Relaxed structures from a DFT study of the ligand transfer F* + SiCl2(CH3)2 → Cl* + SiFCl(CH3)2, which hands Cl to a top Mg atom (originally bonded to 5 F) on MgF2(110)

They can include metastable forms and reference structures, such as a clean host or a free molecule. Learned potentials proposed many of the starting structures, and made any amorphous part.

A slab (96 F and 48 Mg atoms), relaxed in r2SCAN+rVV10 with the first 40 atoms held:
144
Lattice="13.0206 0 0 6.5103 12.1487 0 0 0 27.5" pbc="T T F"
F 0.002 -0.001 6
F 6.512 -0.001 6
F 6.512 3.036 6
F 13.023 3.036 6
F 6.512 6.074 6
F 13.022 6.073 6
F 6.512 9.111 6
F 13.022 9.111 6
Mg 6.51 1.518 7.135
Mg 13.02 1.518 7.135
Mg 6.51 4.555 7.135
Mg 13.02 4.555 7.135
Mg 6.51 7.592 7.135
Mg 13.02 7.592 7.135
Mg 6.51 10.629 7.135
Mg 13.02 10.629 7.135
F 2.028 1.517 7.167
F 4.482 1.518 7.162
F 8.538 1.517 7.167
F 10.992 1.518 7.162
F 4.481 4.555 7.162
F 8.538 4.554 7.167
F 10.992 4.554 7.162
F 15.048 4.555 7.167
F 4.481 7.592 7.162
F 8.538 7.591 7.167
F 10.992 7.591 7.162
F 15.048 7.592 7.167
F 8.538 10.629 7.167
F 10.992 10.629 7.162
F 15.048 10.629 7.167
F 17.503 10.629 7.162
Mg 3.255 -0.001 7.346
Mg 9.765 -0.001 7.346
Mg 3.255 3.036 7.346
Mg 9.765 3.036 7.346
Mg 3.255 6.074 7.346
Mg 9.765 6.073 7.346
Mg 9.765 9.11 7.346
Mg 16.275 9.111 7.346
F -0.002 -0.001 8.55
F 6.508 -0.001 8.551
F 6.508 3.036 8.551
F 13.019 3.037 8.551
F 6.508 6.074 8.551
F 13.018 6.074 8.551
F 6.508 9.111 8.551
F 13.019 9.111 8.551
F 3.257 -0.001 9.259
F 9.767 -0.001 9.259
F 3.257 3.036 9.259
F 9.767 3.036 9.259
F 3.257 6.074 9.259
F 9.767 6.073 9.259
F 9.767 9.11 9.259
F 16.278 9.111 9.259
Mg 0 -0.001 10.534
Mg 6.511 -0.001 10.534
F 1.299 1.518 10.532
Mg 3.256 1.518 10.533
F 5.212 1.518 10.536
F 7.81 1.518 10.532
Mg 9.766 1.518 10.533
F 11.722 1.518 10.535
Mg 6.511 3.037 10.534
Mg 13.021 3.037 10.534
Mg 3.256 4.555 10.533
F 5.212 4.555 10.536
F 7.81 4.555 10.532
Mg 9.766 4.555 10.533
F 11.722 4.555 10.535
F 14.32 4.555 10.532
Mg 6.511 6.074 10.534
Mg 13.021 6.074 10.534
F 5.212 7.592 10.536
F 7.809 7.592 10.532
Mg 9.766 7.592 10.533
F 11.722 7.592 10.536
F 14.32 7.592 10.532
Mg 16.276 7.592 10.533
Mg 6.511 9.111 10.534
Mg 13.021 9.111 10.534
F 7.81 10.629 10.532
Mg 9.766 10.629 10.533
F 11.722 10.629 10.536
F 14.32 10.629 10.532
Mg 16.276 10.629 10.534
F 18.233 10.629 10.535
F 3.254 -0.001 11.807
F 9.765 -0.001 11.807
F 3.254 3.036 11.807
F 9.765 3.036 11.807
F 3.254 6.074 11.808
F 9.764 6.073 11.807
F 9.765 9.111 11.807
F 16.275 9.111 11.808
F 0.003 0 12.517
F 6.513 -0.001 12.517
F 6.514 3.036 12.517
F 13.024 3.036 12.517
F 6.513 6.073 12.517
F 13.023 6.073 12.518
F 6.514 9.111 12.517
F 13.024 9.111 12.517
Mg 3.257 -0.001 13.72
Mg 9.767 -0.001 13.72
Mg 3.255 3.037 13.72
Mg 9.766 3.036 13.72
Mg 3.257 6.074 13.72
Mg 9.767 6.074 13.72
Mg 9.767 9.111 13.72
Mg 16.277 9.111 13.72
F 2.03 1.517 13.904
F 4.484 1.518 13.9
Mg 6.511 1.518 13.933
F 8.54 1.517 13.904
F 10.994 1.518 13.9
Mg 13.022 1.517 13.933
F 4.484 4.555 13.9
Mg 6.512 4.555 13.933
F 8.54 4.555 13.903
F 10.994 4.555 13.9
Mg 13.022 4.555 13.933
F 15.05 4.555 13.903
F 4.484 7.592 13.9
Mg 6.512 7.592 13.933
F 8.54 7.592 13.904
F 10.994 7.592 13.899
Mg 13.022 7.592 13.933
F 15.05 7.592 13.904
Mg 6.512 10.629 13.933
F 8.54 10.629 13.903
F 10.994 10.629 13.9
Mg 13.022 10.629 13.933
F 15.05 10.63 13.903
F 17.504 10.629 13.9
F 6.509 -0.001 15.068
F 6.511 3.036 15.068
F 13.021 3.036 15.067
F 6.51 6.073 15.068
F 13.02 6.074 15.068
F 6.511 9.111 15.068
F 13.021 9.111 15.068
F 6.51 12.147 15.068

A slab (2 C, 2 Cl, 96 F, 6 H, 48 Mg and 1 Si atoms), relaxed in r2SCAN+rVV10 with the first 40 atoms held:
155
Lattice="13.0206 0 0 6.5103 12.1487 0 0 0 27.5" pbc="T T F"
F 0.002 -0.001 6
F 6.512 -0.001 6
F 6.512 3.036 6
F 13.023 3.036 6
F 6.512 6.074 6
F 13.022 6.073 6
F 6.512 9.111 6
F 13.022 9.111 6
Mg 6.51 1.518 7.135
Mg 13.02 1.518 7.135
Mg 6.51 4.555 7.135
Mg 13.02 4.555 7.135
Mg 6.51 7.592 7.135
Mg 13.02 7.592 7.135
Mg 6.51 10.629 7.135
Mg 13.02 10.629 7.135
F 2.028 1.517 7.167
F 4.482 1.518 7.162
F 8.538 1.517 7.167
F 10.992 1.518 7.162
F 4.481 4.555 7.162
F 8.538 4.554 7.167
F 10.992 4.554 7.162
F 15.048 4.555 7.167
F 4.481 7.592 7.162
F 8.538 7.591 7.167
F 10.992 7.591 7.162
F 15.048 7.592 7.167
F 8.538 10.629 7.167
F 10.992 10.629 7.162
F 15.048 10.629 7.167
F 17.503 10.629 7.162
Mg 3.255 -0.001 7.346
Mg 9.765 -0.001 7.346
Mg 3.255 3.036 7.346
Mg 9.765 3.036 7.346
Mg 3.255 6.074 7.346
Mg 9.765 6.073 7.346
Mg 9.765 9.11 7.346
Mg 16.275 9.111 7.346
F 13.018 0 8.55
F 13.019 3.037 8.549
F 13.018 6.073 8.549
F 6.508 -0.001 8.55
F 6.508 3.036 8.551
F 6.507 6.074 8.551
F 6.508 9.111 8.55
F 13.019 9.111 8.55
F 3.257 0.006 9.257
F 9.768 0 9.256
F 3.256 3.044 9.268
F 9.769 3.036 9.257
F 3.257 6.066 9.268
F 9.769 6.074 9.257
F 9.768 9.11 9.256
F 16.278 9.104 9.257
Mg 6.51 -0.001 10.533
F 1.296 1.516 10.535
Mg 3.256 1.526 10.545
F 5.214 1.518 10.542
F 7.812 1.516 10.527
Mg 9.766 1.517 10.528
F 11.721 1.516 10.531
Mg 6.512 3.036 10.533
Mg 13.022 3.035 10.527
F 7.812 4.555 10.526
Mg 9.766 4.555 10.527
F 11.722 4.555 10.532
F 14.316 4.556 10.546
Mg 6.511 6.074 10.533
Mg 13.021 6.076 10.527
F 5.214 7.593 10.542
F 7.811 7.595 10.527
Mg 9.766 7.592 10.528
F 11.721 7.594 10.531
F 14.317 7.594 10.535
Mg 16.276 7.585 10.545
Mg 6.511 9.111 10.533
Mg 13.021 9.112 10.533
F 7.809 10.629 10.529
Mg 9.766 10.629 10.521
F 11.723 10.629 10.532
F 14.32 10.63 10.528
Mg 16.277 10.63 10.521
F 18.233 10.63 10.532
Mg 6.511 12.147 10.533
Mg 3.256 4.555 10.573
F 5.216 4.555 10.55
F 9.768 0 11.803
F 3.248 3.025 11.833
F 9.766 3.036 11.803
F 9.766 6.074 11.803
F 16.27 6.085 11.833
F 9.766 9.11 11.803
F 16.274 9.125 11.794
F 9.764 12.134 11.794
F 6.547 3.029 12.515
F 12.997 3.029 12.511
F 6.547 6.082 12.514
F 12.996 6.081 12.512
F 6.528 9.119 12.519
F 13.011 9.116 12.52
F 13.035 12.139 12.519
F 19.521 12.144 12.521
Mg 9.77 0 13.712
Mg 9.762 3.036 13.711
Mg 9.763 6.074 13.711
Mg 9.769 9.11 13.712
Mg 16.276 9.114 13.698
Mg 9.767 12.144 13.698
Mg 3.259 3.036 13.78
F 4.507 4.555 13.814
Mg 3.261 6.074 13.779
F 2.017 1.495 13.86
F 4.496 1.492 13.859
Mg 6.51 1.516 13.925
F 8.543 1.514 13.912
F 10.995 1.522 13.913
Mg 13.027 1.518 13.925
Mg 6.508 4.555 13.915
F 8.542 4.555 13.913
F 10.993 4.555 13.903
Mg 13.023 4.555 13.878
F 15.032 4.555 13.858
F 4.496 7.618 13.858
Mg 6.511 7.594 13.925
F 8.543 7.595 13.912
F 10.995 7.588 13.913
Mg 13.027 7.591 13.926
F 15.038 7.614 13.861
Mg 6.513 10.63 13.936
F 8.54 10.627 13.91
F 10.995 10.626 13.907
Mg 13.023 10.628 13.935
F 15.051 10.632 13.909
F 17.505 10.632 13.906
F 6.513 0 15.076
F 13.018 0.005 15.077
F 6.514 3.038 15.066
F 13.027 3.055 15.064
F 6.513 6.072 15.066
F 13.026 6.055 15.065
F 6.512 9.11 15.076
F 13.02 9.105 15.077
Cl 3.388 2.876 16.432
Cl 3.393 6.232 16.431
H 13.504 4.548 16.854
Si 2.828 4.555 17.54
C 14.038 4.557 17.803
H 13.75 3.673 18.375
H 13.749 5.453 18.358
H 4.952 4.546 18.753
C 3.899 4.555 19.037
H 3.694 3.672 19.647
H 3.706 5.445 19.639

A slab (2 C, 2 Cl, 96 F, 6 H, 48 Mg and 1 Si atoms), relaxed in r2SCAN+rVV10 with the first 40 atoms held:
155
Lattice="13.0206 0 0 6.5103 12.1487 0 0 0 27.5" pbc="T T F"
F 0.002 -0.001 6
F 6.512 -0.001 6
F 6.512 3.036 6
F 13.023 3.036 6
F 6.512 6.074 6
F 13.022 6.073 6
F 6.512 9.111 6
F 13.022 9.111 6
Mg 6.51 1.518 7.135
Mg 13.02 1.518 7.135
Mg 6.51 4.555 7.135
Mg 13.02 4.555 7.135
Mg 6.51 7.592 7.135
Mg 13.02 7.592 7.135
Mg 6.51 10.629 7.135
Mg 13.02 10.629 7.135
F 2.028 1.517 7.167
F 4.482 1.518 7.162
F 8.538 1.517 7.167
F 10.992 1.518 7.162
F 4.481 4.555 7.162
F 8.538 4.554 7.167
F 10.992 4.554 7.162
F 15.048 4.555 7.167
F 4.481 7.592 7.162
F 8.538 7.591 7.167
F 10.992 7.591 7.162
F 15.048 7.592 7.167
F 8.538 10.629 7.167
F 10.992 10.629 7.162
F 15.048 10.629 7.167
F 17.503 10.629 7.162
Mg 3.255 -0.001 7.346
Mg 9.765 -0.001 7.346
Mg 3.255 3.036 7.346
Mg 9.765 3.036 7.346
Mg 3.255 6.074 7.346
Mg 9.765 6.073 7.346
Mg 9.765 9.11 7.346
Mg 16.275 9.111 7.346
F 13.018 0 8.549
F 13.018 3.036 8.549
F 13.018 6.073 8.55
F 6.508 -0.001 8.551
F 6.508 3.036 8.551
F 6.508 6.073 8.55
F 6.508 9.111 8.55
F 13.018 9.111 8.55
F 3.257 0.007 9.268
F 3.257 3.028 9.268
F 9.769 3.037 9.257
F 3.257 6.066 9.257
F 9.768 6.072 9.256
F 9.768 9.118 9.257
F 16.279 9.112 9.256
F 16.28 12.147 9.257
F 1.295 1.518 10.546
F 5.216 1.518 10.55
F 7.813 1.518 10.525
Mg 9.767 1.518 10.527
F 11.722 1.517 10.531
Mg 6.512 3.037 10.533
Mg 13.022 3.038 10.527
Mg 3.256 4.547 10.544
F 5.215 4.555 10.541
F 7.812 4.557 10.527
Mg 9.766 4.555 10.528
F 11.721 4.556 10.53
F 14.317 4.557 10.535
Mg 6.51 6.074 10.533
Mg 13.022 6.075 10.533
F 5.213 7.593 10.532
F 7.81 7.591 10.528
Mg 9.766 7.592 10.521
F 11.723 7.591 10.531
F 14.32 7.592 10.528
Mg 16.277 7.592 10.521
Mg 6.511 9.109 10.533
Mg 13.021 9.111 10.533
F 7.807 10.628 10.536
Mg 9.766 10.637 10.545
F 11.725 10.628 10.541
F 14.322 10.627 10.527
Mg 16.277 10.629 10.528
F 18.232 10.628 10.531
Mg 6.511 12.146 10.527
Mg 13.022 12.147 10.533
Mg 3.257 1.518 10.573
F 9.767 -0.001 11.804
F 3.249 3.048 11.833
F 9.767 3.036 11.804
F 9.768 6.073 11.803
F 16.275 6.088 11.794
F 9.764 9.096 11.794
F 16.278 9.111 11.803
F 9.76 12.136 11.833
F 6.546 3.044 12.514
F 12.996 3.044 12.512
F 6.525 6.082 12.519
F 13.011 6.078 12.521
F 6.5 9.106 12.521
F 13.038 9.101 12.519
F 13.057 12.14 12.514
F 19.506 12.14 12.512
Mg 9.763 -0.001 13.711
Mg 9.763 3.036 13.711
Mg 3.257 6.077 13.698
Mg 9.77 6.073 13.712
Mg 9.766 9.107 13.698
Mg 16.28 9.111 13.712
F 4.507 1.518 13.814
Mg 3.26 3.037 13.779
Mg 9.772 12.147 13.779
F 2.012 1.517 13.857
Mg 6.508 1.518 13.915
F 8.543 1.518 13.913
F 10.993 1.517 13.906
Mg 13.025 1.517 13.88
F 4.496 4.581 13.859
Mg 6.511 4.557 13.925
F 8.543 4.558 13.911
F 10.995 4.551 13.915
Mg 13.027 4.554 13.927
F 15.038 4.577 13.859
F 4.485 7.595 13.907
Mg 6.513 7.593 13.935
F 8.541 7.589 13.91
F 10.995 7.589 13.907
Mg 13.023 7.59 13.935
F 15.052 7.595 13.909
Mg 6.517 10.63 13.927
F 8.528 10.607 13.86
F 11.007 10.602 13.858
Mg 13.022 10.627 13.925
F 15.054 10.626 13.911
F 17.506 10.633 13.914
F 0.008 0.018 15.066
F 6.514 0.001 15.065
F 6.514 3.034 15.066
F 13.029 3.017 15.066
F 6.513 6.072 15.076
F 13.019 6.067 15.078
F 6.509 9.117 15.078
F 13.024 9.112 15.075
Cl 3.38 3.198 16.429
Cl 9.909 11.988 16.428
H 13.509 1.494 16.871
Si 2.838 1.515 17.54
C 1.029 1.503 17.817
H 0.753 0.613 18.386
H 13.758 2.393 18.379
H 4.974 1.528 18.726
C 3.926 1.521 19.025
H 3.742 0.633 19.633
H 3.731 2.406 19.634

A slab (2 C, 2 Cl, 96 F, 6 H, 48 Mg and 1 Si atoms), relaxed in r2SCAN+rVV10 with the first 40 atoms held:
155
Lattice="13.0206 0 0 6.5103 12.1487 0 0 0 27.5" pbc="T T F"
F 0.002 -0.001 6
F 6.512 -0.001 6
F 6.512 3.036 6
F 13.023 3.036 6
F 6.512 6.074 6
F 13.022 6.073 6
F 6.512 9.111 6
F 13.022 9.111 6
Mg 6.51 1.518 7.135
Mg 13.02 1.518 7.135
Mg 6.51 4.555 7.135
Mg 13.02 4.555 7.135
Mg 6.51 7.592 7.135
Mg 13.02 7.592 7.135
Mg 6.51 10.629 7.135
Mg 13.02 10.629 7.135
F 2.028 1.517 7.167
F 4.482 1.518 7.162
F 8.538 1.517 7.167
F 10.992 1.518 7.162
F 4.481 4.555 7.162
F 8.538 4.554 7.167
F 10.992 4.554 7.162
F 15.048 4.555 7.167
F 4.481 7.592 7.162
F 8.538 7.591 7.167
F 10.992 7.591 7.162
F 15.048 7.592 7.167
F 8.538 10.629 7.167
F 10.992 10.629 7.162
F 15.048 10.629 7.167
F 17.503 10.629 7.162
Mg 3.255 -0.001 7.346
Mg 9.765 -0.001 7.346
Mg 3.255 3.036 7.346
Mg 9.765 3.036 7.346
Mg 3.255 6.074 7.346
Mg 9.765 6.073 7.346
Mg 9.765 9.11 7.346
Mg 16.275 9.111 7.346
F 13.017 0 8.549
F 13.018 3.037 8.548
F 13.017 6.073 8.549
F 13.017 9.11 8.55
F 6.507 3.036 8.551
F 6.507 6.074 8.55
F 6.508 9.111 8.55
F 13.017 12.147 8.55
F 3.259 0.01 9.261
F 3.258 3.036 9.271
F 9.772 3.036 9.257
F 3.259 6.062 9.261
F 9.772 6.075 9.258
F 9.77 9.11 9.257
F 16.281 9.111 9.257
F 16.282 12.146 9.258
Mg 6.512 -0.001 10.532
F 1.297 1.517 10.538
F 5.215 1.519 10.549
F 7.814 1.515 10.522
Mg 9.767 1.517 10.529
F 11.724 1.517 10.535
Mg 6.515 3.036 10.533
Mg 13.024 3.037 10.524
F 5.215 4.554 10.549
F 7.814 4.558 10.522
Mg 9.767 4.556 10.529
F 11.724 4.556 10.535
F 14.317 4.556 10.538
Mg 6.512 6.074 10.532
Mg 13.023 6.076 10.527
F 5.214 7.594 10.537
F 7.812 7.594 10.526
Mg 9.767 7.593 10.531
F 11.723 7.594 10.537
F 14.32 7.594 10.525
Mg 16.278 7.59 10.523
Mg 6.513 9.11 10.533
Mg 13.023 9.112 10.533
F 7.81 10.628 10.525
Mg 9.767 10.631 10.523
F 11.725 10.628 10.537
F 14.323 10.628 10.526
Mg 16.278 10.628 10.531
F 18.234 10.628 10.537
Mg 6.513 12.146 10.527
Mg 3.257 1.528 10.564
Mg 3.257 4.545 10.564
F 9.768 -0.001 11.807
F 9.764 3.036 11.803
F 9.769 6.073 11.806
F 16.269 6.091 11.801
F 9.762 9.112 11.804
F 16.273 9.11 11.804
F 9.759 12.131 11.801
F 3.239 3.036 11.856
F 6.558 3.036 12.509
F 13.01 3.036 12.51
F 6.539 6.087 12.513
F 13.017 6.08 12.513
F 6.524 9.115 12.52
F 13.034 9.107 12.52
F 6.508 12.141 12.513
F 13.048 12.135 12.514
Mg 3.271 0 13.709
Mg 9.757 3.036 13.712
Mg 3.271 6.072 13.709
Mg 9.773 6.074 13.717
Mg 9.769 9.113 13.715
Mg 16.279 9.108 13.715
Mg 16.283 12.147 13.717
F 4.506 1.498 13.827
Mg 3.259 3.036 13.829
F 4.506 4.575 13.824
F 2.022 1.491 13.886
Mg 6.513 1.515 13.919
F 8.547 1.512 13.913
F 10.999 1.526 13.901
Mg 13.028 1.518 13.892
F 10.999 4.546 13.902
Mg 6.514 4.558 13.919
F 8.547 4.561 13.911
Mg 13.028 4.554 13.893
F 15.042 4.582 13.883
F 4.491 7.599 13.898
Mg 6.518 7.594 13.934
F 8.548 7.594 13.914
F 10.999 7.593 13.901
Mg 13.027 7.59 13.931
F 15.055 7.587 13.92
Mg 6.516 10.63 13.93
F 8.544 10.634 13.919
F 11.001 10.622 13.898
Mg 13.029 10.627 13.934
F 15.058 10.627 13.915
F 17.509 10.628 13.901
F 6.513 -0.001 15.066
F 13.001 0.015 15.064
F 6.513 3.036 15.052
F 13.055 3.036 15.062
F 6.513 6.073 15.065
F 13.003 6.056 15.065
F 6.515 9.116 15.073
F 13.025 9.105 15.073
Cl 3.6 3.054 16.436
H 13.691 1.338 16.84
H 13.668 4.71 16.851
C 1.174 1.442 17.8
C 14.16 4.599 17.817
H 1.851 0.598 17.939
Si 2.088 3.03 17.926
H 14.814 5.456 17.983
H 13.443 1.401 18.592
H 13.395 4.606 18.598
Cl 3.174 3.033 19.671

A slab (1 Cl, 95 F and 48 Mg atoms), relaxed in r2SCAN+rVV10 with the first 40 atoms held:
144
Lattice="13.0206 0 0 6.5103 12.1487 0 0 0 27.5" pbc="T T F"
F 0.002 -0.001 6
F 6.512 -0.001 6
F 6.512 3.036 6
F 13.023 3.036 6
F 6.512 6.074 6
F 13.022 6.073 6
F 6.512 9.111 6
F 13.022 9.111 6
Mg 6.51 1.518 7.135
Mg 13.02 1.518 7.135
Mg 6.51 4.555 7.135
Mg 13.02 4.555 7.135
Mg 6.51 7.592 7.135
Mg 13.02 7.592 7.135
Mg 6.51 10.629 7.135
Mg 13.02 10.629 7.135
F 2.028 1.517 7.167
F 4.482 1.518 7.162
F 8.538 1.517 7.167
F 10.992 1.518 7.162
F 4.481 4.555 7.162
F 8.538 4.554 7.167
F 10.992 4.554 7.162
F 15.048 4.555 7.167
F 4.481 7.592 7.162
F 8.538 7.591 7.167
F 10.992 7.591 7.162
F 15.048 7.592 7.167
F 8.538 10.629 7.167
F 10.992 10.629 7.162
F 15.048 10.629 7.167
F 17.503 10.629 7.162
Mg 3.255 -0.001 7.346
Mg 9.765 -0.001 7.346
Mg 3.255 3.036 7.346
Mg 9.765 3.036 7.346
Mg 3.255 6.074 7.346
Mg 9.765 6.073 7.346
Mg 9.765 9.11 7.346
Mg 16.275 9.111 7.346
F 13.019 0 8.548
F 13.018 3.036 8.549
F 13.018 6.073 8.548
F 6.507 9.11 8.546
F 13.017 9.111 8.547
F 6.508 0.003 8.551
F 6.507 3.036 8.566
F 6.508 6.069 8.551
F 3.268 0.003 9.258
F 9.762 0.004 9.259
F 3.268 3.036 9.261
F 9.762 3.036 9.261
F 3.268 6.069 9.259
F 9.762 6.069 9.259
F 9.77 9.11 9.256
F 16.281 9.111 9.256
Mg 0.003 0.002 10.531
F 1.301 1.52 10.525
Mg 3.257 1.519 10.538
Mg 9.768 1.519 10.538
F 11.724 1.519 10.533
Mg 13.023 3.036 10.533
Mg 3.257 4.554 10.539
Mg 9.768 4.553 10.538
F 11.724 4.554 10.533
F 14.322 4.553 10.525
Mg 6.513 6.077 10.529
Mg 13.024 6.071 10.531
F 5.214 7.594 10.532
F 7.811 7.595 10.523
Mg 9.768 7.591 10.53
F 11.724 7.588 10.529
F 14.321 7.59 10.52
Mg 16.277 7.592 10.53
Mg 6.512 9.115 10.526
Mg 13.022 9.107 10.526
F 7.811 10.632 10.52
Mg 9.767 10.629 10.53
F 11.724 10.627 10.532
F 14.321 10.626 10.523
Mg 16.278 10.63 10.53
F 18.234 10.633 10.529
Mg 13.024 12.144 10.529
F 5.217 1.521 10.565
F 7.808 1.523 10.556
Mg 6.512 3.036 10.567
F 7.808 4.55 10.556
F 5.217 4.551 10.565
F 3.249 3.036 11.812
F 9.772 3.036 11.813
F 9.77 6.076 11.804
F 16.264 6.078 11.803
F 9.766 9.11 11.801
F 16.276 9.111 11.801
F 9.754 12.144 11.803
F 16.28 12.145 11.804
F 0.012 0.008 12.514
F 13.03 3.036 12.517
F 6.524 6.096 12.507
F 13.032 6.064 12.514
F 6.519 9.129 12.506
F 13.029 9.092 12.506
F 13.034 12.124 12.507
F 6.521 3.036 12.608
Mg 3.28 3.036 13.73
Mg 9.763 3.036 13.729
Mg 9.77 6.078 13.717
Mg 16.276 6.078 13.716
Mg 9.774 9.11 13.714
Mg 16.284 9.111 13.714
Mg 9.766 12.143 13.716
Mg 16.28 12.143 13.717
F 4.499 1.499 13.849
F 4.499 4.574 13.849
F 2.043 1.522 13.916
Mg 6.516 1.451 13.93
F 8.535 1.506 13.873
F 10.992 1.518 13.903
Mg 13.028 1.524 13.936
Mg 13.028 4.549 13.936
F 15.063 4.55 13.917
Mg 6.516 4.621 13.931
F 8.535 4.566 13.873
F 10.992 4.555 13.903
F 4.488 7.598 13.877
Mg 6.516 7.632 13.912
F 8.545 7.601 13.889
F 11 7.589 13.89
Mg 13.026 7.575 13.929
F 15.054 7.593 13.901
Mg 6.516 10.646 13.929
F 8.543 10.628 13.901
F 10.999 10.623 13.877
Mg 13.027 10.589 13.913
F 15.055 10.62 13.889
F 17.51 10.632 13.89
F 0.006 0.008 15.068
F 13.014 3.036 15.071
F 6.516 6.138 15.056
F 13.027 6.065 15.067
F 6.508 9.133 15.062
F 13.018 9.088 15.062
F 13.026 12.083 15.055
Cl 6.488 3.036 15.72
